Relaxed point defects in AlSnCuS4 (P4122)

Each is one defect in a periodic cell, named by the atoms that it adds and removes. Nearby atoms may have rearranged, and its site needn't be the most stable one. Unless it was free, the lattice is the bulk crystal's, which may come from another functional.

Al in place of one Cu atom (Al9Cu7S32Sn8, charge +2), loosely relaxed in r2SCAN+rVV10:
56
Lattice="-7.1884 -7.1884 0 7.1884 -7.1884 0 0 -7.1884 10.1599" pbc="T T T"
Al -0.006 -5.476 0.028
Sn 3.606 -5.486 0.022
S -1.729 -7.16 0.137
S 5.505 -7.157 0.131
S 1.717 -3.724 0.076
Cu -5.379 -8.966 1.272
Cu 1.807 -9.028 1.273
S 0.011 -12.667 2.423
S -0.057 -5.481 2.448
Al -1.736 -14.41 2.542
Sn -1.75 -10.74 2.517
S -3.489 -8.884 2.542
S 3.711 -8.915 2.526
Sn -1.678 -3.553 2.533
S -3.439 -12.664 2.58
Al -1.706 -7.22 2.551
S -3.513 -5.473 2.563
S -0.009 -16.064 2.658
S -0.02 -8.911 2.651
Al 1.789 -12.589 3.806
Cu 1.808 -5.386 3.8
S -1.684 -14.388 4.958
S -5.475 -10.633 5.039
S -1.721 -7.213 4.965
Al -0.029 -16.115 5.074
S -1.689 -10.681 5.075
S 1.721 -10.705 5.052
S 5.467 -10.666 5.09
Sn -3.549 -8.948 5.103
Al -0.029 -8.898 5.065
Sn 3.639 -8.869 5.085
S 1.716 -14.371 5.19
S 1.709 -7.251 5.171
Cu -1.778 -12.567 6.358
Cu 5.353 -12.57 6.355
S 0.033 -16.059 7.485
S -3.721 -12.659 7.545
S 0.029 -8.921 7.48
Sn 1.704 -17.959 7.595
S 3.468 -16.069 7.636
S 3.463 -12.656 7.623
S 3.472 -8.921 7.625
Al 1.713 -7.195 7.59
Al 1.714 -14.36 7.699
Sn 1.707 -10.784 7.715
S 0.024 -5.477 7.696
S 0.024 -12.663 7.766
Cu -1.804 -16.178 8.88
Cu -1.798 -8.996 8.881
S -5.473 -14.354 10.014
Al 0.018 -19.852 10.079
S -1.69 -18.102 10.144
S 1.711 -14.354 10.084
Sn -3.594 -12.669 10.065
S 1.719 -18.105 10.155
S -1.731 -10.909 10.154

Sn in place of one S atom (Al8Cu8S31Sn9, charge -2), loosely relaxed in r2SCAN+rVV10:
56
Lattice="-7.1884 -7.1884 0 7.1884 -7.1884 0 0 -7.1884 10.1599" pbc="T T T"
S -1.584 -7.22 0.033
Sn -3.536 -5.475 0.013
S 1.747 -3.723 0.007
S 5.476 -7.153 0.105
Cu 1.768 -8.954 1.238
Cu -5.44 -9.007 1.271
S 0.141 -5.494 2.345
S -0.083 -12.677 2.41
Al -1.523 -7.187 2.438
Sn -1.691 -3.603 2.432
Al -1.769 -14.376 2.54
Sn -1.752 -10.79 2.526
S -3.506 -8.963 2.491
S 3.658 -8.778 2.512
S -3.475 -12.645 2.552
S -0.06 -16.087 2.668
S -0.005 -8.952 2.677
Sn -3.587 -5.59 2.783
Cu 1.855 -5.394 3.845
Cu 1.495 -12.543 3.99
S -1.711 -14.387 4.967
Sn -3.574 -8.898 5.04
Sn 3.619 -8.92 5.041
S -1.658 -7.238 5.013
Al -0.043 -16.128 5.107
S -5.471 -10.67 5.068
S -1.715 -10.676 5.101
S 1.658 -10.632 5.104
Al -0.003 -8.903 5.12
S 1.658 -14.445 5.221
S 5.498 -10.631 5.184
S 1.724 -7.214 5.219
Cu -1.811 -12.575 6.389
Cu 5.384 -12.575 6.389
S 0.032 -16.072 7.5
S 0.031 -8.888 7.499
Sn 1.704 -17.956 7.632
S 3.483 -16.086 7.609
Al 1.729 -14.387 7.609
S -3.719 -12.666 7.635
S 3.465 -12.662 7.577
Sn 1.719 -10.757 7.639
S 3.48 -8.898 7.628
Al 1.722 -7.198 7.634
S -7.154 -12.671 7.724
S 0.057 -12.668 7.703
Cu -1.781 -16.237 8.843
Cu -1.793 -8.933 8.834
S -5.543 -14.402 9.992
S 1.745 -14.346 9.999
S -1.583 -10.874 10.005
Al 0.032 -19.853 10.13
S -1.717 -18.115 10.114
S 1.633 -18.032 10.127
Al 0.022 -12.66 10.121
Sn 3.605 -12.669 10.144

Sn in place of one S atom (Al8Cu8S31Sn9, charge -1, atomic moments summing to 0.6 μB), loosely relaxed in r2SCAN+rVV10:
56
Lattice="-7.1884 -7.1884 0 7.1884 -7.1884 0 0 -7.1884 10.1599" pbc="T T T"
Sn -3.559 -5.468 0.013
S 1.753 -3.712 0.016
S -1.599 -7.212 0.074
S 5.473 -7.158 0.102
Cu 1.802 -8.962 1.229
Cu -5.407 -8.986 1.275
S -0.079 -12.692 2.398
Al -1.469 -7.271 2.442
S 0.111 -5.523 2.363
Al -1.757 -14.391 2.531
Sn -1.745 -10.806 2.521
S -3.453 -8.89 2.481
S 3.674 -8.811 2.523
Sn -1.685 -3.624 2.465
S -3.482 -12.647 2.551
S -0.046 -16.105 2.667
S 0.041 -8.997 2.675
Sn 3.516 -12.707 2.761
Cu 1.85 -5.398 3.842
Cu 1.412 -12.567 4.056
S -1.673 -7.206 4.929
S -1.706 -14.38 4.962
Sn -3.582 -8.896 5.049
Al -0.036 -16.123 5.109
S -5.466 -10.665 5.052
S -1.722 -10.656 5.087
S 1.681 -10.637 5.114
Al 0.007 -8.909 5.108
Sn 3.628 -8.901 5.06
S 1.656 -14.452 5.239
S 5.496 -10.613 5.188
S 1.726 -7.219 5.207
Cu -1.807 -12.561 6.38
Cu 5.38 -12.572 6.351
S 0.027 -16.075 7.514
S 0.018 -8.88 7.485
Sn 1.709 -17.955 7.617
S 3.49 -16.081 7.607
Al 1.727 -14.387 7.624
S -3.713 -12.667 7.634
S 3.468 -12.664 7.573
Sn 1.719 -10.756 7.648
S 3.478 -8.891 7.636
Al 1.714 -7.193 7.625
S -7.16 -12.664 7.703
S 0.051 -12.663 7.711
Cu -1.791 -8.95 8.842
Cu -1.788 -16.228 8.866
S -5.551 -14.396 9.981
S 1.739 -14.344 10.009
S -1.601 -10.884 10.038
Al 0.02 -19.854 10.109
S -1.72 -18.113 10.121
S 1.638 -18.036 10.116
Sn 3.606 -12.672 10.137
Al 0.023 -12.65 10.124

Sn in place of one Cu atom (Al8Cu7S32Sn9, charge +3), relaxed in r2SCAN+rVV10:
56
Lattice="-7.1884 -7.1884 0 7.1884 -7.1884 0 0 -7.1884 10.1599" pbc="T T T"
Al -0.007 -5.482 0.041
Sn 3.604 -5.494 0.02
S -1.723 -7.166 0.136
S 5.497 -7.164 0.119
S 1.717 -3.725 0.128
Cu 1.808 -9.056 1.273
Cu -5.383 -8.937 1.265
S -0.111 -12.669 2.327
Sn -1.821 -10.693 2.493
S 3.701 -8.941 2.536
Al 5.398 -7.254 2.53
Al -1.664 -7.249 2.549
S -3.4 -5.466 2.488
S -0.051 -5.48 2.458
Sn -1.623 -3.512 2.522
S -3.454 -12.664 2.572
S -3.512 -8.845 2.553
S 0.005 -16.029 2.668
S -0.014 -8.94 2.655
Sn 1.781 -12.594 3.79
Cu 1.809 -5.385 3.795
S -1.649 -14.375 4.95
S -5.473 -10.645 5.043
S -1.741 -7.208 4.966
Al -0.053 -16.161 5.088
S -1.649 -10.702 5.066
S 5.448 -10.675 5.087
S 1.73 -10.612 5.133
Sn -3.505 -9.009 5.123
Al -0.051 -8.861 5.072
Sn 3.677 -8.818 5.102
S 1.709 -7.245 5.161
S 1.72 -14.466 5.282
Cu -1.751 -12.57 6.366
Cu 5.326 -12.57 6.359
S 0.031 -16.065 7.495
S -3.723 -12.655 7.497
S 0.027 -8.916 7.484
Sn 1.698 -17.96 7.597
S 3.469 -16.076 7.648
S 3.444 -12.647 7.633
S 3.476 -8.911 7.634
Al 1.71 -7.194 7.575
S 0.021 -5.477 7.657
Al 1.71 -14.364 7.769
S 0.034 -12.656 7.784
Sn 1.706 -10.766 7.799
Cu -1.803 -16.178 8.88
Cu -1.796 -8.998 8.877
Al 0.008 -19.856 10.004
S -5.47 -14.343 9.993
Sn -3.576 -12.673 9.984
S -1.702 -18.099 10.127
S 1.709 -14.359 10.12
S -1.717 -10.906 10.147
S 1.724 -18.124 10.152

Sn in place of one Cu atom (Al8Cu7S32Sn9, charge +1), loosely relaxed in r2SCAN+rVV10:
56
Lattice="-7.1884 -7.1884 0 7.1884 -7.1884 0 0 -7.1884 10.1599" pbc="T T T"
Al 0 -12.67 0.049
S 1.69 -3.714 0.038
S -1.699 -7.189 0.05
S 5.457 -7.169 0.112
Sn 3.575 -5.484 0.056
Cu -5.386 -8.98 1.272
Cu 1.793 -9.015 1.266
S -3.461 -5.487 2.347
S 0.004 -12.67 2.43
Al -1.724 -7.205 2.449
S -0.047 -5.477 2.391
Sn -1.697 -3.563 2.422
Al -1.694 -14.339 2.52
Sn -1.671 -10.81 2.517
S -3.474 -8.92 2.518
S 3.706 -8.902 2.509
S -0.03 -16.082 2.646
S -3.48 -12.66 2.578
S -0.04 -8.876 2.644
Cu 1.78 -5.379 3.766
Sn 3.131 -12.551 4.789
S -1.782 -7.21 4.936
S -1.716 -14.401 4.951
S -5.547 -10.701 5.049
Al -0.088 -16.168 5.063
S -1.714 -10.669 5.087
S 5.421 -10.666 5.055
S 1.596 -10.533 5.076
Sn -3.634 -9.037 5.058
Al -0.081 -8.833 5.072
Sn 3.543 -8.8 5.055
S 1.624 -14.526 5.225
S 1.639 -7.169 5.178
Cu -1.791 -12.577 6.337
Cu 5.45 -12.574 6.416
S -0.041 -16.097 7.487
S -3.747 -12.655 7.497
S -0.038 -8.86 7.489
Sn 1.654 -17.956 7.627
S 3.447 -16.106 7.614
S 3.44 -12.648 7.622
S 3.443 -8.888 7.613
Al 1.675 -7.181 7.607
Al 1.675 -14.423 7.652
S 0.029 -12.662 7.717
Sn 1.647 -10.715 7.685
S 0.016 -19.856 7.774
Cu -1.841 -16.223 8.874
Cu -1.839 -8.972 8.875
S -5.477 -14.364 10.011
S 1.691 -14.369 10.041
Sn -3.578 -12.683 9.979
S -1.738 -18.106 10.134
Al -0.007 -12.673 10.136
S -1.703 -10.903 10.06
S 1.722 -18.099 10.154

Sn in place of one Cu atom (Al8Cu7S32Sn9, charge +2, atomic moments summing to 0.7 μB), loosely relaxed in r2SCAN+rVV10:
56
Lattice="-7.1884 -7.1884 0 7.1884 -7.1884 0 0 -7.1884 10.1599" pbc="T T T"
Al 0.013 -5.483 0.023
Sn 3.611 -5.492 0.011
S -1.677 -7.192 0.09
S 5.494 -7.168 0.121
S 1.729 -3.721 0.101
Cu 1.803 -9.049 1.27
Cu -5.386 -8.947 1.27
S -0.08 -12.68 2.356
S -3.337 -5.497 2.355
S -0.015 -5.482 2.438
Sn -1.78 -10.728 2.51
S -3.493 -8.871 2.54
S 3.707 -8.932 2.531
Al -1.657 -7.234 2.506
Al 5.421 -7.236 2.533
Sn -1.636 -3.545 2.493
S -3.453 -12.667 2.572
S -0.004 -16.051 2.671
S -0.015 -8.923 2.661
Cu 1.832 -5.375 3.794
Sn 1.879 -12.578 3.858
S -1.769 -7.191 4.946
S -1.67 -14.394 4.959
Al -0.07 -16.195 5.104
S -5.485 -10.674 5.052
S -1.675 -10.675 5.08
S 5.416 -10.683 5.071
Sn -3.551 -8.995 5.115
Al -0.064 -8.809 5.1
Sn 3.627 -8.818 5.103
S 1.646 -10.482 5.186
S 1.699 -7.189 5.18
S 1.656 -14.561 5.317
Cu -1.754 -12.568 6.35
Cu 5.328 -12.569 6.361
S 0.002 -16.096 7.519
S -3.718 -12.654 7.498
S 0.002 -8.874 7.516
Sn 1.689 -17.963 7.611
S 3.433 -12.648 7.615
S 3.474 -8.89 7.645
Al 1.7 -7.181 7.594
S 3.472 -16.098 7.654
Al 1.704 -14.391 7.736
S 0.006 -5.474 7.693
S 0.038 -12.658 7.767
Sn 1.694 -10.738 7.766
Cu -1.809 -16.213 8.891
Cu -1.807 -8.985 8.894
S -5.457 -14.34 10.003
Sn -3.532 -12.68 9.975
Al 0.017 -19.855 10.061
S -1.705 -18.106 10.138
S 1.722 -14.364 10.096
S -1.679 -10.897 10.115
S 1.739 -18.126 10.156

Sn in place of one Al atom (Al7Cu8S32Sn9, charge +1), loosely relaxed in r2SCAN+rVV10:
56
Lattice="-7.1884 -7.1884 0 7.1884 -7.1884 0 0 -7.1884 10.1599" pbc="T T T"
S -1.8 -10.837 -0.001
Sn 3.533 -5.469 0.016
S 1.691 -3.709 0.018
S -1.688 -7.169 0.111
S 5.386 -7.231 0.141
Cu -5.395 -9.007 1.296
Cu 1.793 -8.972 1.293
S -0.019 -5.477 2.418
S -0.049 -12.662 2.53
S -3.483 -8.882 2.522
S 3.708 -8.916 2.524
Al -1.71 -7.18 2.535
S -3.468 -5.471 2.533
Sn -1.701 -3.595 2.543
Al -1.756 -14.397 2.589
S -3.482 -12.665 2.565
Sn -1.758 -10.756 2.59
S -0.032 -16.072 2.657
S -0.036 -8.905 2.658
Cu 1.843 -12.568 3.816
Cu 1.8 -5.379 3.805
S -1.717 -14.409 4.982
S -5.464 -10.645 5.033
S -1.702 -7.204 4.952
Al 0.002 -16.091 5.077
S 1.713 -10.663 5.063
S 5.482 -10.661 5.094
S -1.719 -10.644 5.122
Sn -3.593 -8.872 5.07
Al 0.004 -8.903 5.077
Sn 3.597 -8.922 5.07
S 1.707 -14.391 5.2
S 1.722 -7.222 5.173
Cu 5.351 -12.571 6.339
Cu -1.797 -12.565 6.351
S 0.038 -16.093 7.497
S 0.036 -8.882 7.498
Sn 1.757 -17.948 7.563
S 3.486 -16.07 7.622
Al 1.712 -14.367 7.616
S -3.705 -12.662 7.584
S 3.469 -12.658 7.615
Sn 1.698 -10.789 7.612
S 3.48 -8.919 7.62
Al 1.758 -7.206 7.567
S 0.048 -5.474 7.626
S 0.021 -12.667 7.738
Cu -1.795 -16.16 8.851
Cu -1.795 -9.008 8.857
S -5.383 -14.414 10.013
S 1.689 -14.356 10.042
Sn -3.528 -12.66 10.133
S -1.693 -10.896 10.14
Sn -0.001 -19.846 10.157
S 1.805 -18.03 10.154
Al -0.001 -12.656 10.157

Al in place of one Sn atom (Al17Cu16S64Sn15, charge -1), relaxed in r2SCAN+rVV10:
112
Lattice="7.1884 7.1884 -10.1599 7.1884 -7.1884 -10.1599 -7.1884 7.1884 -10.1599" pbc="T T T"
Al 5.472 7.191 -27.944
S 7.165 5.482 -27.827
S 5.474 7.16 -25.522
S 5.471 3.714 -25.377
S 8.905 3.721 -25.417
Al 7.188 5.473 -25.399
Cu 5.38 8.994 -24.136
S 7.209 5.48 -22.973
Sn 8.897 3.593 -22.856
S 3.466 8.9 -22.882
S 3.482 5.49 -22.84
Cu 5.383 5.355 -21.564
S 1.809 0.09 -20.414
S 5.378 3.406 -20.357
S 1.708 7.208 -20.44
Al 0.073 1.71 -20.31
Al 3.594 1.706 -20.319
Al 7.114 1.71 -20.328
Sn 10.782 1.706 -20.319
S 1.811 3.405 -20.282
S 8.888 3.464 -20.305
Sn 3.593 8.893 -20.319
S 1.714 10.661 -20.303
S 12.681 0.032 -20.198
S 5.377 0.089 -20.225
S 5.478 7.208 -20.199
Cu 1.805 5.356 -19.075
Cu 8.984 5.375 -19.054
S -0.027 1.709 -17.885
S 3.683 1.712 -17.872
S 7.15 1.711 -17.903
S -0.025 8.896 -17.896
S 3.706 -1.72 -17.803
S 10.9 -1.71 -17.806
Al 5.428 0.027 -17.835
S 10.899 1.712 -17.758
Sn -1.71 3.594 -17.783
Sn 5.427 3.569 -17.834
S 3.705 5.49 -17.8
Al -1.717 7.184 -17.777
Al 5.475 7.181 -17.777
S 3.721 8.899 -17.756
Sn -1.713 10.787 -17.774
S 7.152 -1.695 -17.669
S -0.022 5.481 -17.666
S 7.147 5.466 -17.667
Cu 1.829 1.806 -16.519
Cu 8.979 1.806 -16.513
Cu 1.807 8.993 -16.502
S 5.472 -0.019 -15.375
S -1.711 7.167 -15.357
S 5.482 7.165 -15.354
S 1.715 3.714 -15.261
S 8.9 3.719 -15.262
S 5.474 -3.47 -15.217
S 8.905 -3.474 -15.236
Sn 3.598 -1.701 -15.244
Al 7.187 -1.716 -15.238
Sn 10.773 -1.717 -15.237
S -1.718 3.721 -15.222
S 5.47 3.714 -15.243
Al -0.001 5.473 -15.24
Sn 3.603 5.471 -15.242
Al 7.189 5.473 -15.242
S 1.711 -0.022 -15.122
S 8.895 -0.024 -15.125
S 1.714 7.16 -15.117
Cu 5.378 1.808 -13.985
Cu -1.831 8.995 -13.959
S 7.229 -1.723 -12.813
S 0.022 5.481 -12.813
S 7.223 5.493 -12.81
S 3.475 -1.711 -12.679
Al 1.716 -0.005 -12.702
Al 8.901 -0.008 -12.702
S 3.471 1.71 -12.721
Sn 1.712 3.598 -12.705
Sn 8.895 3.603 -12.701
S -3.708 5.469 -12.677
S 3.475 5.479 -12.673
Al 1.715 7.191 -12.694
S 3.476 8.901 -12.72
Sn 8.948 -3.619 -12.645
S 0.023 1.706 -12.582
S 7.21 1.706 -12.585
S -3.685 8.901 -12.606
S 0.026 8.897 -12.593
Cu 5.392 -1.814 -11.426
Cu -1.804 5.404 -11.402
Cu 5.392 5.386 -11.419
S 1.707 0.022 -10.279
S 1.693 7.221 -10.281
S 5.489 -3.725 -10.174
Al -0.004 1.713 -10.156
Sn 3.594 1.703 -10.159
Al 7.191 1.713 -10.163
S -1.714 3.472 -10.176
S 5.473 3.468 -10.175
S 1.715 3.468 -10.145
S 5.479 0.021 -10.04
Cu -5.385 5.405 -8.918
Cu 1.795 5.387 -8.9
S -0.023 1.707 -7.733
S 3.712 -1.712 -7.641
S 3.717 1.708 -7.598
Sn -1.708 3.603 -7.618
Cu 1.809 1.807 -6.333
Sn 3.589 -1.702 -5.075
S 1.716 -0.019 -4.944
Cu -1.792 1.808 -3.805
Al 1.759 0.027 -2.484
S 0.037 1.71 -2.415

One Cu vacancy (Al16Cu15S64Sn16, charge -1), relaxed in r2SCAN+rVV10:
111
Lattice="7.1884 7.1884 -10.1599 7.1884 -7.1884 -10.1599 -7.1884 7.1884 -10.1599" pbc="T T T"
Al 5.5 7.223 -27.952
S 7.168 5.485 -27.822
S 5.481 7.168 -25.521
S 5.484 3.727 -25.379
S 8.908 3.72 -25.419
Sn 3.605 5.484 -25.403
Al 7.224 5.506 -25.389
S 7.203 5.471 -22.965
Sn 8.902 3.599 -22.865
S 3.473 8.901 -22.88
S 3.471 5.477 -22.838
Cu 5.377 5.38 -21.575
S 1.711 7.215 -20.439
Al -0.012 1.711 -20.28
Sn 3.596 1.705 -20.271
Al 7.191 1.718 -20.322
Sn 10.788 1.712 -20.317
S 1.715 3.47 -20.299
S 5.476 3.47 -20.337
S 8.908 3.473 -20.304
Sn 3.597 8.899 -20.317
S 1.716 10.659 -20.302
S 5.487 0.022 -20.212
S 12.657 0.013 -20.217
S 5.48 7.214 -20.198
Cu 1.807 5.384 -19.059
S -0.01 1.704 -17.896
S 7.186 1.712 -17.9
S -0.025 8.898 -17.898
S 3.719 -1.707 -17.806
S 10.913 -1.702 -17.805
Al 5.462 0.035 -17.79
S 10.904 1.716 -17.758
Sn -1.666 3.561 -17.778
Sn 5.457 3.561 -17.776
S 3.721 5.478 -17.806
Al -1.716 7.182 -17.778
Al 5.473 7.181 -17.773
S 3.719 8.901 -17.757
Sn -1.705 10.793 -17.777
S 7.161 -1.698 -17.664
S 3.728 1.707 -17.75
S -0.021 5.487 -17.662
S 7.156 5.468 -17.664
Cu 9.003 1.805 -16.496
Cu 1.806 9.003 -16.507
S 5.486 -0.02 -15.36
S -1.7 7.16 -15.357
S 5.466 7.154 -15.357
S 8.906 -3.467 -15.254
S 1.71 3.721 -15.264
S 8.905 3.72 -15.257
S 5.458 -3.453 -15.219
Sn 3.56 -1.66 -15.243
Al 7.182 -1.715 -15.241
S -1.712 3.721 -15.219
S 5.476 3.722 -15.218
Sn -3.585 5.478 -15.248
Al 0.035 5.459 -15.231
Sn 3.56 5.454 -15.245
Al 7.181 5.474 -15.246
S 1.706 -0.003 -15.12
S 8.9 -0.026 -15.118
S 1.714 7.182 -15.118
Cu -1.806 1.808 -13.978
Cu 5.385 1.809 -13.977
Cu -1.81 8.998 -13.979
S 7.216 -1.709 -12.817
S 0.023 5.488 -12.808
S 7.215 5.482 -12.819
Sn 8.901 -3.602 -12.69
S 3.478 -1.713 -12.677
Al 1.713 -0.01 -12.74
Al 8.907 -0.002 -12.7
S 3.473 1.712 -12.723
Sn 1.706 3.595 -12.748
Sn 8.901 3.597 -12.701
S -3.716 5.477 -12.681
S 3.472 5.477 -12.681
Al 1.72 7.19 -12.7
S -3.712 8.9 -12.701
S 3.475 8.904 -12.721
S 0.022 1.706 -12.58
S 7.216 1.708 -12.581
S 0.028 8.899 -12.584
Cu 5.386 -1.804 -11.423
Cu -1.808 5.378 -11.423
Cu 5.382 5.373 -11.431
S 1.709 0.023 -10.289
S -5.48 7.212 -10.279
S 1.714 7.216 -10.279
S 5.471 -3.711 -10.182
Al 0.007 1.718 -10.164
Sn 3.588 1.711 -10.169
Al 7.187 1.716 -10.159
S -1.714 3.47 -10.175
S 1.715 3.474 -10.162
S 5.475 3.469 -10.179
S 5.478 0.028 -10.041
Cu 1.81 -1.801 -8.892
Cu -5.381 5.382 -8.898
Cu 1.808 5.378 -8.899
S -0.025 1.71 -7.737
S 3.732 -1.727 -7.645
S 3.72 1.714 -7.602
Sn -1.712 3.604 -7.611
Cu 1.808 1.807 -6.341
S 1.711 -0.026 -4.96
Cu -1.799 1.811 -3.826
Al 1.72 0.007 -2.535
S 0.023 1.707 -2.412
